Relaxed point defects in BaZn2O3 (Cmc21)

Each is one defect in a periodic cell, named by the atoms that it adds and removes. Nearby atoms may have rearranged, and its site needn't be the most stable one. Unless it was free, the lattice is the bulk crystal's, which may come from another functional.

O in place of one Ba atom (Ba11O37Zn24, charge -1, atomic moments summing to 0.9 μB), loosely relaxed in r2SCAN:
72
Lattice="10.5619 0 0 0 0 -11.1752 5.281 9.0843 -5.5876" pbc="T T T"
O 7.524 8.345 -16.179
O 13.597 8.345 -16.183
O 10.56 7.63 -15.394
Zn 8.658 7.07 -15.253
Zn 12.458 7.074 -15.258
Ba 5.282 7.175 -15.264
O 8.228 6.844 -13.368
O 12.887 6.842 -13.374
O 2.879 3.718 -13.29
O 7.681 3.709 -13.293
O 10.557 4.916 -12.675
O 5.278 7.361 -12.556
Ba 10.553 7.792 -12.551
Ba 10.566 2.249 -12.355
Ba 5.283 4.665 -12.351
Zn 8.639 5.161 -12.378
Zn 12.471 5.163 -12.376
Zn 7.085 8.109 -12.387
Zn 14.031 8.102 -12.394
O 7.814 5.512 -10.656
O 13.3 5.515 -10.652
O 2.998 2.283 -10.569
O 7.548 2.276 -10.566
O 7.522 8.415 -10.503
O 13.594 8.407 -10.51
O 10.559 1.248 -9.847
O 10.551 2.735 -9.773
O 10.556 7.637 -9.838
Ba 5.275 1.374 -9.692
Zn 8.69 6.992 -9.708
Zn 12.416 6.994 -9.712
Ba 5.279 7.057 -9.724
Zn 2.01 0.925 -9.644
Zn 8.549 0.928 -9.648
Zn 3.237 3.991 -9.596
Zn 7.332 3.99 -9.594
O 5.284 4.258 -9.611
O 8.248 6.811 -7.802
O 12.869 6.817 -7.806
O 2.183 0.736 -7.728
O 8.37 0.726 -7.734
O 2.919 3.692 -7.693
O 7.654 3.681 -7.694
Ba 10.558 2.254 -7.179
O 5.277 1.494 -6.986
O 5.28 7.287 -6.982
Ba 5.286 4.61 -6.857
Zn 8.646 5.133 -6.878
Zn 12.48 5.138 -6.878
Ba 10.555 7.735 -6.937
Zn 7.068 8.098 -6.911
Zn 14.057 8.098 -6.918
Zn 3.355 1.978 -6.801
Zn 7.202 1.97 -6.804
O 10.564 4.872 -6.74
O 8.164 5.376 -4.959
O 12.958 5.385 -4.961
O 3.042 2.304 -4.904
O 7.506 2.297 -4.907
O 10.555 1.79 -4.353
Zn 1.764 1.038 -4.077
Zn 8.783 1.032 -4.08
Ba 5.273 1.217 -4.125
Ba 10.559 4.411 -4.13
Zn 3.369 4.01 -3.989
Zn 7.189 4.003 -3.991
O 5.28 4.5 -4.048
O 2.074 0.772 -2.136
O 8.49 0.768 -2.138
O 5.281 1.49 -1.426
Zn 3.351 1.971 -1.304
Zn 7.216 1.964 -1.301
